Relaxed structures from a DFT study of CH2CH adsorbed on Al-terminated Al3Ti(110)

They can include metastable forms and reference structures, such as a clean host or a free molecule. Learned potentials proposed many of the starting structures, and made any amorphous part.

A slab (Al66C2H3Ti18), relaxed in rev-vdW-DF2 with the first 48 atoms held:
89
Lattice="10.842 0 0 -2.7105 12.9145 0 0 0 25" pbc="T T F"
Al 1.355 2.152 6
Al 4.066 2.152 6
Al 6.776 2.152 6
Al 9.487 2.152 6
Al -1.355 6.457 6
Al 1.355 6.457 6
Al 4.066 6.457 6
Al 6.776 6.457 6
Al -1.355 10.762 6
Al 1.355 10.762 6
Al 4.066 10.762 6
Al 6.776 10.762 6
Al 0 0 7.355
Ti 2.711 0 7.355
Al 5.421 0 7.355
Ti 8.132 0 7.355
Ti 0 4.305 7.355
Al 2.71 4.305 7.355
Ti 5.421 4.305 7.355
Al 8.132 4.305 7.355
Al 0 8.61 7.355
Ti 2.711 8.61 7.355
Al 5.421 8.61 7.355
Ti 8.131 8.61 7.355
Al 1.355 2.152 8.71
Al 4.066 2.152 8.71
Al 6.776 2.152 8.71
Al 9.487 2.152 8.71
Al -1.355 6.457 8.71
Al 1.355 6.457 8.71
Al 4.066 6.457 8.71
Al 6.776 6.457 8.71
Al -1.355 10.762 8.71
Al 1.355 10.762 8.71
Al 4.066 10.762 8.71
Al 6.776 10.762 8.71
Ti 0 0 10.066
Al 2.711 0 10.066
Ti 5.421 0 10.066
Al 8.132 0 10.066
Al 0 4.305 10.066
Ti 2.71 4.305 10.066
Al 5.421 4.305 10.066
Ti 8.132 4.305 10.066
Ti 0 8.61 10.066
Al 2.711 8.61 10.066
Ti 5.421 8.61 10.066
Al 8.131 8.61 10.066
Al 1.368 2.133 11.418
Al 9.502 2.148 11.4
Al 4.073 2.163 11.375
Al 6.783 2.153 11.413
Al -1.349 6.463 11.41
Al 1.355 6.462 11.411
Al 4.063 6.455 11.406
Al 6.782 6.462 11.406
Al -1.348 10.77 11.449
Al 1.346 10.769 11.389
Al 4.053 10.766 11.408
Al 6.77 10.758 11.393
Ti 8.138 0.006 12.759
Ti 0.03 4.284 12.811
Ti 5.458 4.327 12.775
Ti 2.706 8.628 12.791
Ti 8.125 8.613 12.782
Al 8.102 12.862 12.822
Al 5.462 0.049 12.908
Al 0.001 8.631 12.947
Al 2.741 4.288 12.999
Al 8.167 4.315 12.974
Al 5.413 8.608 12.96
Ti 0.018 12.875 12.959
Al 9.533 2.134 14.044
Al 4.203 2.231 13.982
Al 1.447 10.8 14.011
Al 1.419 2.04 14.061
Al 6.85 2.168 14.073
Al -1.336 6.452 14.065
Al 1.373 6.457 14.063
Al 4.075 6.47 14.06
Al 6.795 6.469 14.062
Al 4.085 10.793 14.059
Al 6.713 10.775 14.05
Al -1.517 10.629 14.159
C -0.14 11.812 14.98
C 2.225 0.322 15.316
H 1.224 0.396 15.786
H 0.422 11.348 15.829
H 2.957 0.787 15.998

A slab (Al66C2H3Ti18), relaxed in rev-vdW-DF2 with the first 48 atoms held:
89
Lattice="10.842 0 0 -2.7105 12.9145 0 0 0 25" pbc="T T F"
Al 1.355 2.152 6
Al 4.066 2.152 6
Al 6.776 2.152 6
Al 9.487 2.152 6
Al -1.355 6.457 6
Al 1.355 6.457 6
Al 4.066 6.457 6
Al 6.776 6.457 6
Al -1.355 10.762 6
Al 1.355 10.762 6
Al 4.066 10.762 6
Al 6.776 10.762 6
Al 0 0 7.355
Ti 2.711 0 7.355
Al 5.421 0 7.355
Ti 8.132 0 7.355
Ti 0 4.305 7.355
Al 2.71 4.305 7.355
Ti 5.421 4.305 7.355
Al 8.132 4.305 7.355
Al 0 8.61 7.355
Ti 2.711 8.61 7.355
Al 5.421 8.61 7.355
Ti 8.131 8.61 7.355
Al 1.355 2.152 8.71
Al 4.066 2.152 8.71
Al 6.776 2.152 8.71
Al 9.487 2.152 8.71
Al -1.355 6.457 8.71
Al 1.355 6.457 8.71
Al 4.066 6.457 8.71
Al 6.776 6.457 8.71
Al -1.355 10.762 8.71
Al 1.355 10.762 8.71
Al 4.066 10.762 8.71
Al 6.776 10.762 8.71
Ti 0 0 10.066
Al 2.711 0 10.066
Ti 5.421 0 10.066
Al 8.132 0 10.066
Al 0 4.305 10.066
Ti 2.71 4.305 10.066
Al 5.421 4.305 10.066
Ti 8.132 4.305 10.066
Ti 0 8.61 10.066
Al 2.711 8.61 10.066
Ti 5.421 8.61 10.066
Al 8.131 8.61 10.066
Al 4.067 2.149 11.427
Al 1.36 2.156 11.391
Al 6.775 2.169 11.421
Al 9.489 2.152 11.397
Al 1.36 6.452 11.411
Al 4.064 6.458 11.403
Al 6.773 6.457 11.403
Al 9.48 6.453 11.408
Al -1.357 10.761 11.404
Al 1.355 10.766 11.407
Al 4.064 10.765 11.407
Al 6.772 10.759 11.405
Ti 8.133 0.003 12.777
Ti -0.007 4.321 12.765
Ti 2.704 8.619 12.783
Ti 8.126 8.615 12.782
Ti -0.014 12.908 12.761
Al 5.41 0.012 12.929
Al 2.693 4.309 12.945
Ti 5.423 4.253 12.948
Al 8.156 4.326 12.89
Al -0.006 8.628 12.967
Al 5.414 8.626 12.958
Al 8.124 12.905 12.955
Al 1.285 2.181 14.031
Al 9.53 2.176 14.047
Al 6.792 6.513 14.047
Al 6.931 2.056 14.075
Al -1.356 6.473 14.062
Al 1.344 6.482 14.066
Al 4.036 6.505 14.051
Al -1.358 10.776 14.058
Al 1.346 10.777 14.063
Al 4.061 10.766 14.061
Al 6.77 10.77 14.061
Al 3.88 2.033 14.155
C 5.495 3.125 14.934
H 5.436 4.27 14.926
C 4.728 2.595 16.027
H 5.043 1.683 16.543
H 4.088 3.265 16.614

A slab (Al66C2H3Ti18), relaxed in rev-vdW-DF2 with the first 48 atoms held:
89
Lattice="10.842 0 0 -2.7105 12.9145 0 0 0 25" pbc="T T F"
Al 1.355 2.152 6
Al 4.066 2.152 6
Al 6.776 2.152 6
Al 9.487 2.152 6
Al -1.355 6.457 6
Al 1.355 6.457 6
Al 4.066 6.457 6
Al 6.776 6.457 6
Al -1.355 10.762 6
Al 1.355 10.762 6
Al 4.066 10.762 6
Al 6.776 10.762 6
Al 0 0 7.355
Ti 2.711 0 7.355
Al 5.421 0 7.355
Ti 8.132 0 7.355
Ti 0 4.305 7.355
Al 2.71 4.305 7.355
Ti 5.421 4.305 7.355
Al 8.132 4.305 7.355
Al 0 8.61 7.355
Ti 2.711 8.61 7.355
Al 5.421 8.61 7.355
Ti 8.131 8.61 7.355
Al 1.355 2.152 8.71
Al 4.066 2.152 8.71
Al 6.776 2.152 8.71
Al 9.487 2.152 8.71
Al -1.355 6.457 8.71
Al 1.355 6.457 8.71
Al 4.066 6.457 8.71
Al 6.776 6.457 8.71
Al -1.355 10.762 8.71
Al 1.355 10.762 8.71
Al 4.066 10.762 8.71
Al 6.776 10.762 8.71
Ti 0 0 10.066
Al 2.711 0 10.066
Ti 5.421 0 10.066
Al 8.132 0 10.066
Al 0 4.305 10.066
Ti 2.71 4.305 10.066
Al 5.421 4.305 10.066
Ti 8.132 4.305 10.066
Ti 0 8.61 10.066
Al 2.711 8.61 10.066
Ti 5.421 8.61 10.066
Al 8.131 8.61 10.066
Al 6.775 2.148 11.404
Al 9.488 2.149 11.406
Al 1.354 2.153 11.404
Al 4.066 2.154 11.408
Al -1.353 6.456 11.402
Al 1.362 6.45 11.403
Al 6.774 6.455 11.402
Al -1.359 10.765 11.41
Al 1.353 10.764 11.405
Al 4.06 10.764 11.402
Al 6.773 10.759 11.406
Al 4.059 6.464 11.452
Ti 2.707 0.008 12.787
Ti -0.005 4.299 12.765
Ti 5.432 4.295 12.767
Ti 2.695 8.636 12.753
Ti 8.124 8.614 12.775
Ti 5.419 12.91 12.784
Al 2.71 4.323 12.901
Al 5.418 0.002 12.963
Al 10.839 0.002 12.965
Al 8.134 4.292 12.952
Al -0.005 8.611 12.981
Al 5.407 8.586 12.964
Al 9.456 6.461 14.046
Al 1.354 2.161 14.054
Al 4.067 2.167 14.062
Al 6.776 2.154 14.057
Al 9.49 2.157 14.059
Al 1.276 6.425 14.104
Al 6.802 6.45 14.052
Al -1.363 10.77 14.066
Al 1.349 10.77 14.057
Al 4.062 10.761 14.053
Al 6.773 10.762 14.059
Al 4.154 6.371 14.17
C 2.855 6.886 15.596
H 2.829 7.955 15.859
H 1.933 5.003 16.175
C 1.912 6.095 16.25
H 1.234 6.506 17.005

A slab (Al66C2H3Ti18), relaxed in rev-vdW-DF2 with the first 48 atoms held:
89
Lattice="10.842 0 0 -2.7105 12.9145 0 0 0 25" pbc="T T F"
Al 1.355 2.152 6
Al 4.066 2.152 6
Al 6.776 2.152 6
Al 9.487 2.152 6
Al -1.355 6.457 6
Al 1.355 6.457 6
Al 4.066 6.457 6
Al 6.776 6.457 6
Al -1.355 10.762 6
Al 1.355 10.762 6
Al 4.066 10.762 6
Al 6.776 10.762 6
Al 0 0 7.355
Ti 2.711 0 7.355
Al 5.421 0 7.355
Ti 8.132 0 7.355
Ti 0 4.305 7.355
Al 2.71 4.305 7.355
Ti 5.421 4.305 7.355
Al 8.132 4.305 7.355
Al 0 8.61 7.355
Ti 2.711 8.61 7.355
Al 5.421 8.61 7.355
Ti 8.131 8.61 7.355
Al 1.355 2.152 8.71
Al 4.066 2.152 8.71
Al 6.776 2.152 8.71
Al 9.487 2.152 8.71
Al -1.355 6.457 8.71
Al 1.355 6.457 8.71
Al 4.066 6.457 8.71
Al 6.776 6.457 8.71
Al -1.355 10.762 8.71
Al 1.355 10.762 8.71
Al 4.066 10.762 8.71
Al 6.776 10.762 8.71
Ti 0 0 10.066
Al 2.711 0 10.066
Ti 5.421 0 10.066
Al 8.132 0 10.066
Al 0 4.305 10.066
Ti 2.71 4.305 10.066
Al 5.421 4.305 10.066
Ti 8.132 4.305 10.066
Ti 0 8.61 10.066
Al 2.711 8.61 10.066
Ti 5.421 8.61 10.066
Al 8.131 8.61 10.066
Al 6.775 2.149 11.405
Al 9.488 2.149 11.405
Al 1.356 2.154 11.407
Al 4.068 2.153 11.405
Al 4.059 6.45 11.402
Al -1.353 6.455 11.402
Al 6.774 6.457 11.402
Al -1.352 10.76 11.406
Al 1.361 10.764 11.401
Al 4.068 10.763 11.406
Al 6.781 10.764 11.41
Al 1.363 6.464 11.453
Ti 2.714 0.006 12.787
Ti -0.009 4.295 12.768
Ti 5.427 4.299 12.765
Ti 2.726 8.635 12.755
Ti 8.14 8.614 12.775
Ti 5.425 12.913 12.784
Al 2.712 4.321 12.9
Al 0.004 0.002 12.966
Al 5.425 0.001 12.961
Al 8.13 4.293 12.952
Al 0.015 8.585 12.965
Al 5.427 8.613 12.979
Al 6.81 6.461 14.045
Al 1.354 2.165 14.061
Al 4.067 2.158 14.055
Al 6.775 2.158 14.058
Al 9.489 2.155 14.058
Al 4.15 6.423 14.1
Al 9.462 6.45 14.053
Al -1.349 10.763 14.06
Al 1.359 10.763 14.052
Al 4.073 10.77 14.058
Al 6.786 10.769 14.066
Al 1.269 6.37 14.171
C 2.573 6.889 15.589
H 2.603 7.958 15.852
H 3.492 5.004 16.172
C 3.516 6.097 16.244
H 4.197 6.508 16.997

A slab (Al66C2H3Ti18), relaxed in rev-vdW-DF2 with the first 48 atoms held:
89
Lattice="10.842 0 0 -2.7105 12.9145 0 0 0 25" pbc="T T F"
Al 1.355 2.152 6
Al 4.066 2.152 6
Al 6.776 2.152 6
Al 9.487 2.152 6
Al -1.355 6.457 6
Al 1.355 6.457 6
Al 4.066 6.457 6
Al 6.776 6.457 6
Al -1.355 10.762 6
Al 1.355 10.762 6
Al 4.066 10.762 6
Al 6.776 10.762 6
Al 0 0 7.355
Ti 2.711 0 7.355
Al 5.421 0 7.355
Ti 8.132 0 7.355
Ti 0 4.305 7.355
Al 2.71 4.305 7.355
Ti 5.421 4.305 7.355
Al 8.132 4.305 7.355
Al 0 8.61 7.355
Ti 2.711 8.61 7.355
Al 5.421 8.61 7.355
Ti 8.131 8.61 7.355
Al 1.355 2.152 8.71
Al 4.066 2.152 8.71
Al 6.776 2.152 8.71
Al 9.487 2.152 8.71
Al -1.355 6.457 8.71
Al 1.355 6.457 8.71
Al 4.066 6.457 8.71
Al 6.776 6.457 8.71
Al -1.355 10.762 8.71
Al 1.355 10.762 8.71
Al 4.066 10.762 8.71
Al 6.776 10.762 8.71
Ti 0 0 10.066
Al 2.711 0 10.066
Ti 5.421 0 10.066
Al 8.132 0 10.066
Al 0 4.305 10.066
Ti 2.71 4.305 10.066
Al 5.421 4.305 10.066
Ti 8.132 4.305 10.066
Ti 0 8.61 10.066
Al 2.711 8.61 10.066
Ti 5.421 8.61 10.066
Al 8.131 8.61 10.066
Al 1.36 2.156 11.412
Al 4.064 2.154 11.409
Al 6.776 2.155 11.402
Al 9.487 2.158 11.402
Al 1.353 6.454 11.405
Al 4.06 6.454 11.405
Al 6.774 6.459 11.403
Al 9.482 6.455 11.404
Al -1.358 10.76 11.411
Al 1.354 10.76 11.401
Al 6.768 10.763 11.408
Al 4.072 10.757 11.451
Ti 8.133 0.044 12.723
Ti 0 4.307 12.783
Ti 5.418 4.314 12.786
Ti 2.694 8.6 12.757
Ti 8.134 8.601 12.761
Ti -0.001 12.909 12.782
Al -0.005 8.595 12.945
Al 5.412 8.62 12.905
Al 10.832 0.006 12.984
Al 2.71 4.31 12.967
Al 8.129 4.308 12.961
Al 2.723 12.906 12.992
Al 1.338 10.742 14.049
Al 1.357 2.155 14.066
Al 4.061 2.155 14.062
Al 6.777 2.154 14.057
Al 9.487 2.16 14.053
Al 1.356 6.461 14.058
Al 4.061 6.482 14.058
Al 6.771 6.471 14.056
Al 9.481 6.463 14.056
Al -1.352 10.744 14.06
Al 6.817 10.729 14.111
Al 4.024 10.726 14.174
C 5.277 10.461 15.733
H 6.172 12.407 16.031
H 5.296 9.44 16.147
C 6.159 11.347 16.312
H 6.808 11.065 17.148
